Relaxed structures: I-43m Li3NbO4(100) on F-43m BN(100)

1 cell of Li3NbO4(100) on 10 of BN(100), with [001] along [02-1]; the film is strained by −3.4% and −3.4% in the plane and +3.7% along its normal. The learned potential PET-MAD placed the film on the substrate, for up to three pairs of terminations. DFT then relaxed up to 6 Å on each side of the interface, with the rest of the substrate held and the rest of the film rigid, and the same atoms of each slab alone.

The slab of F-43m BN(100) alone (80 B and 80 N atoms), relaxed in r2SCAN+rVV10:
160
Lattice="-2.5531 7.6592 0 -7.6592 -2.5531 0 0 0 26.88" pbc="T T F"
B -5.109 0.002 6.733
B -0.003 0.002 6.733
B -7.662 2.555 6.733
B -2.556 2.555 6.733
B -5.109 5.108 6.733
N -7.661 -1.284 7.117
N -5.107 -1.267 7.114
N -7.66 1.286 7.114
N -5.107 1.27 7.117
N -2.554 1.286 7.114
N -7.661 3.823 7.117
N -5.107 3.839 7.114
N -2.554 3.823 7.117
N -5.107 6.376 7.117
N -2.554 6.392 7.114
B -6.383 -1.276 8.021
B -3.828 -1.276 8.021
B -6.382 1.277 8.021
B -3.83 1.277 8.021
B -1.276 1.277 8.021
B -8.935 3.831 8.021
B -6.383 3.83 8.021
B -3.828 3.83 8.021
B -1.277 3.83 8.021
B -3.83 6.383 8.021
N -6.395 0 8.928
N -3.817 0 8.929
N -1.289 0 8.928
N -8.948 2.553 8.928
N -6.37 2.553 8.929
N -3.842 2.553 8.928
N -1.264 2.553 8.929
N -8.923 5.106 8.929
N -6.395 5.106 8.928
N -3.817 5.106 8.929
B -7.658 0.001 9.836
B -5.106 0 9.835
B -2.552 0.001 9.836
B 0 0 9.835
B -7.659 2.553 9.835
B -5.105 2.554 9.836
B -2.553 2.553 9.835
B -7.658 5.107 9.836
B -5.106 5.106 9.835
B -2.552 5.107 9.836
N -7.659 -1.276 10.725
N -5.106 -1.276 10.725
N -7.659 1.276 10.725
N -5.106 1.277 10.725
N -2.553 1.276 10.725
N -7.659 3.83 10.725
N -5.106 3.83 10.725
N -2.553 3.83 10.725
N -5.106 6.383 10.725
N -2.553 6.383 10.725
B -6.383 -1.276 11.628
B -3.83 -1.276 11.628
B -6.383 1.276 11.628
B -3.83 1.276 11.628
B -1.276 1.277 11.628
B -8.936 3.83 11.628
B -6.383 3.83 11.628
B -3.83 3.83 11.628
B -1.276 3.83 11.628
B -3.83 6.383 11.628
N -6.383 0 12.53
N -3.83 0 12.53
N -1.276 0 12.53
N -8.936 2.553 12.53
N -6.383 2.553 12.53
N -3.83 2.553 12.53
N -1.276 2.553 12.53
N -8.936 5.106 12.53
N -6.383 5.106 12.53
N -3.83 5.106 12.53
B -7.659 0 13.433
B -5.106 0 13.433
B -2.553 0 13.433
B 0 0 13.433
B -7.659 2.553 13.433
B -5.106 2.553 13.433
B -2.553 2.553 13.433
B -7.659 5.106 13.433
B -5.106 5.106 13.433
B -2.553 5.106 13.433
N -7.659 -1.276 14.336
N -5.106 -1.276 14.336
N -7.659 1.276 14.336
N -5.106 1.277 14.336
N -2.553 1.276 14.336
N -7.659 3.83 14.336
N -5.106 3.83 14.336
N -2.553 3.83 14.336
N -5.106 6.383 14.336
N -2.553 6.383 14.336
B -6.383 -1.276 15.238
B -3.83 -1.276 15.238
B -6.383 1.276 15.238
B -3.83 1.276 15.238
B -1.276 1.277 15.238
B -8.936 3.83 15.238
B -6.383 3.83 15.238
B -3.83 3.83 15.238
B -1.276 3.83 15.238
B -3.83 6.383 15.238
N -6.383 0 16.141
N -3.83 0 16.141
N -1.276 0 16.141
N -8.936 2.553 16.141
N -6.383 2.553 16.141
N -3.83 2.553 16.141
N -1.276 2.553 16.141
N -8.936 5.106 16.141
N -6.383 5.106 16.141
N -3.83 5.106 16.141
B -7.659 0 17.044
B -5.106 -0.001 17.041
B -2.553 -0.001 17.044
B 0 0 17.041
B -7.659 2.553 17.041
B -5.106 2.553 17.044
B -2.553 2.554 17.041
B -7.659 5.105 17.044
B -5.106 5.106 17.04
B -2.553 5.106 17.043
N -7.658 -1.291 17.945
N -5.104 -1.264 17.944
N -7.658 1.29 17.944
N -5.105 1.262 17.943
N -2.553 1.291 17.943
N -7.659 3.815 17.944
N -5.107 3.845 17.943
N -2.554 3.816 17.944
N -5.106 6.367 17.944
N -2.554 6.396 17.945
B -6.381 -1.277 18.857
B -6.381 1.275 18.858
B -3.829 1.276 18.858
B -1.277 1.276 18.857
B -8.936 3.829 18.857
B -6.382 3.83 18.858
B -3.831 3.828 18.857
B -1.276 3.828 18.857
B -6.381 6.381 18.859
B -3.83 6.382 18.858
N -6.393 -0.001 19.763
N -3.816 -0.001 19.763
N -1.289 0 19.762
N -8.947 2.552 19.761
N -6.369 2.553 19.762
N -3.841 2.553 19.763
N -1.262 2.552 19.762
N -8.92 5.106 19.762
N -6.391 5.106 19.764
N -3.815 5.104 19.761
B -7.657 -0.002 20.163
B -2.552 -0.001 20.163
B -5.105 2.553 20.162
B -7.656 5.107 20.162
B -2.551 5.104 20.161

The strained slab of I-43m Li3NbO4(100) alone (60 Li, 20 Nb and 80 O atoms), relaxed in r2SCAN+rVV10:
160
Lattice="-2.5531 7.6592 0 -7.6592 -2.5531 0 0 0 33.6" pbc="T T F"
O -3.098 0.379 6.833
O -6.793 5.753 6.841
O -6.764 -0.752 6.905
Li -7.505 1.156 6.887
Li -1.006 1.154 6.921
O -5.534 1.709 6.906
Li -3.733 2.518 6.921
Li -6.158 3.619 6.924
O -4.355 4.426 6.905
Li -8.883 4.981 6.925
Li -2.384 4.979 6.886
O -3.125 6.887 6.905
Nb -5.048 -0.072 7.246
O -8.138 3.063 7.175
O -1.752 3.07 7.175
Nb -4.841 6.207 7.246
Nb -1.835 2.905 9.026
Nb -8.055 3.23 9.026
O -4.951 -0.12 9.108
O -4.938 6.256 9.108
O -1.133 1.191 9.242
O -3.627 2.438 9.242
O -6.263 3.696 9.241
O -8.758 4.944 9.241
Li -6.853 -0.885 9.295
O -7.569 1.188 9.335
Li -5.481 1.859 9.296
Li -4.409 4.276 9.295
O -2.321 4.946 9.335
Li -3.038 7.02 9.297
Li -3.045 0.484 9.466
Li -6.844 5.651 9.461
Li -4.92 -0.138 11.182
Li -4.972 6.271 11.183
Li -1.054 1.052 11.312
Li -3.787 2.419 11.309
O -8.173 2.994 11.252
O -1.717 3.141 11.253
Li -6.103 3.716 11.31
Li -8.838 5.083 11.31
O -6.875 -0.715 11.354
O -5.631 1.775 11.354
O -4.26 4.36 11.353
O -3.015 6.85 11.354
O -3.04 0.498 11.505
O -6.851 5.637 11.505
Nb -7.347 1.077 11.552
Nb -2.544 5.058 11.552
Nb -2.953 0.672 13.376
O -7.511 1.16 13.422
O -2.38 4.974 13.422
Nb -6.938 5.463 13.376
Li -6.967 -0.826 13.613
O -1.163 1.137 13.573
Li -5.599 1.917 13.613
O -3.654 2.384 13.576
O -6.237 3.751 13.575
Li -4.291 4.221 13.614
O -8.728 4.997 13.575
Li -2.923 6.964 13.613
O -4.873 -0.162 13.679
O -5.017 6.297 13.678
Li -8.155 3.034 13.762
Li -1.735 3.103 13.763
Li -7.534 1.173 15.499
Li -2.357 4.964 15.498
O -3.069 0.442 15.584
Li -8.898 4.968 15.649
O -6.82 5.692 15.584
O -6.814 -0.748 15.687
Li -0.993 1.167 15.651
O -5.569 1.745 15.688
Li -3.733 2.537 15.651
Li -6.156 3.6 15.652
O -4.321 4.39 15.688
O -3.076 6.882 15.686
O -8.145 3.055 15.841
O -1.747 3.08 15.84
Nb -5.104 -0.045 15.887
Nb -4.787 6.18 15.886
Nb -1.831 2.91 17.712
Nb -8.059 3.226 17.712
O -4.933 -0.132 17.758
O -4.958 6.266 17.758
Li -6.844 -0.885 17.95
O -1.13 1.198 17.911
Li -5.476 1.858 17.948
O -3.622 2.444 17.911
O -6.269 3.69 17.909
Li -4.414 4.281 17.949
O -8.761 4.937 17.912
Li -3.046 7.023 17.949
O -7.57 1.191 18.014
O -2.32 4.944 18.015
Li -3.049 0.481 18.098
Li -6.841 5.656 18.099
Li -4.91 -0.142 19.834
Li -4.981 6.279 19.835
O -8.175 2.995 19.92
O -1.714 3.139 19.92
O -6.874 -0.716 20.023
Li -1.05 1.047 19.988
O -5.629 1.776 20.022
Li -3.792 2.415 19.985
Li -6.099 3.72 19.987
O -4.261 4.358 20.023
Li -8.839 5.09 19.987
O -3.016 6.851 20.024
O -3.039 0.502 20.177
Nb -7.34 1.074 20.222
Nb -2.551 5.061 20.223
O -6.853 5.633 20.176
Nb -2.953 0.672 22.048
Nb -6.938 5.463 22.047
O -7.511 1.16 22.093
O -2.38 4.974 22.093
O -1.16 1.141 22.238
O -3.652 2.387 22.242
O -6.239 3.748 22.238
O -8.73 4.994 22.239
Li -6.958 -0.827 22.284
O -4.869 -0.161 22.34
Li -5.591 1.911 22.286
Li -4.298 4.227 22.285
O -5.022 6.296 22.336
Li -2.932 6.963 22.284
Li -8.15 3.041 22.411
Li -1.737 3.095 22.413
Li -7.532 1.17 24.134
Li -2.359 4.964 24.127
O -6.824 -0.749 24.349
O -3.067 0.441 24.253
Li -0.99 1.159 24.291
Li -3.737 2.534 24.294
Li -6.15 3.603 24.295
O -4.316 4.382 24.35
Li -8.902 4.976 24.288
O -6.822 5.692 24.253
O -3.067 6.882 24.349
O -5.572 1.753 24.351
O -8.132 3.082 24.482
O -1.761 3.054 24.484
Nb -5.113 -0.041 24.555
Nb -4.778 6.175 24.557
Nb -1.805 2.961 26.347
Nb -8.086 3.172 26.343
O -4.94 -0.127 26.409
O -4.947 6.258 26.411
Li -5.498 1.859 26.649
Li -6.861 -0.869 26.655
Li -3.036 0.506 26.687
O -7.623 1.212 26.724
O -1.128 1.244 26.688
O -3.587 2.476 26.685
O -6.304 3.658 26.68
Li -4.391 4.279 26.657
O -8.764 4.889 26.686
O -2.261 4.917 26.741
Li -6.856 5.63 26.68
Li -3.03 7.009 26.659
